Crystal record: TaZr2 (Cmmm)

TaZr2 was modelled from TaNb2 (Cmmm; itself a constructed crystal) by replacing Nb by Zr.

r2SCAN: meta-GGA DFT (our DFT code), gave the structure
PBEsol: plane-wave DFT (our DFT code), relaxed for itself

Computing times, on virtual CPUs of a shared AMD EPYC server
Method | k-points | One run
r2SCAN (our DFT code) | 8×8×11 | 75 s on 1 CPU
PBEsol (our DFT code) | 8×8×11 | 53 s on 1 CPU
v2-sregTM (VASP) | 8×8×11 | not given
r2SCAN+D3(BJ) (our DFT code) | 8×8×11 | 71 s on 2 CPUs
HSE06 (our DFT code) | 7×7×9 | 43 s on 6 CPUs
HISS+SOC (our DFT code) | 7×7×9 | 3 min on 16 CPUs
One run is the wall time to compute the 6-atom cell from scratch, at fixed geometry with those k-points, plus any analysis of its bands, orbitals and charges, which differs between methods.

A machine-learned potential finds that this structure, once disturbed, distorts and gains at least 35 meV per atom. The plasma energy is the unscreened one, from the bands' slopes on the Fermi surface, which was sampled on a fine grid of its own, and not on the k-mesh. It is not the plasmon's energy, which is shifted by transitions between bands. Among metals that have been measured, Drude fits to optical data mostly come within 10% of such values for simple and noble metals. They are up to about 40% lower for transition metals and their compounds, and lower still for strongly correlated ones. The mean over directions is a root mean square. Spin-orbit coupling can matter with Ta: in tests on metals with 5d elements, it lowered the plasma energy by 5% typically and 17% at most. The product ρλ of resistivity and mean free path follows from the Fermi surface alone, which was sampled on a fine grid of its own, and not on the k-mesh. It assumes one mean free path λ for all electrons, and gives neither ρ nor λ by itself. The smaller it is, the less resistivity a thin film's or wire's surfaces add. As a guide to real films it is rough: among metals that have been measured, fits to resistivity against thickness match it for some, and are larger for most, at times tenfold. The mean over directions is a harmonic one. Spin-orbit coupling can matter with Ta: in tests on W and Pt, it raised ρλ by 10 to 25%.

Method | Formation energy (eV/atom) | Volume per atom (Å³) | Drude plasma energy (mean over directions), in eV | Resistivity times mean free path, ρλ (mean over directions), in 10⁻¹⁶ Ω m²
r2SCAN | 0.206 | 21.10 | 5.46 | 6.42
PBEsol | 0.156 | 20.27 | 5.95 | 5.70

It has no band gap in r2SCAN, and the states at the Fermi level are mainly Zr d and Ta d. It has none in HSE06 or HISS+SOC either.

At 0 K, PBEsol finds it unstable, with imaginary vibration at the zone centre (down to 50i cm⁻¹). In r2SCAN it is unstable against its elements.

The crystal is orthorhombic (Cmmm). Its primitive cell in fractional coordinates:
a, b, c = 7.771, 7.771, 3.481 Å; α, β, γ = 90°, 90°, 142.96°
Zr 0 0 0
Zr 0.5 0.5 0.5
Zr 0.8249 0.1751 0.5
Zr 0.1751 0.8249 0.5
Ta 0.6613 0.3387 0
Ta 0.3387 0.6613 0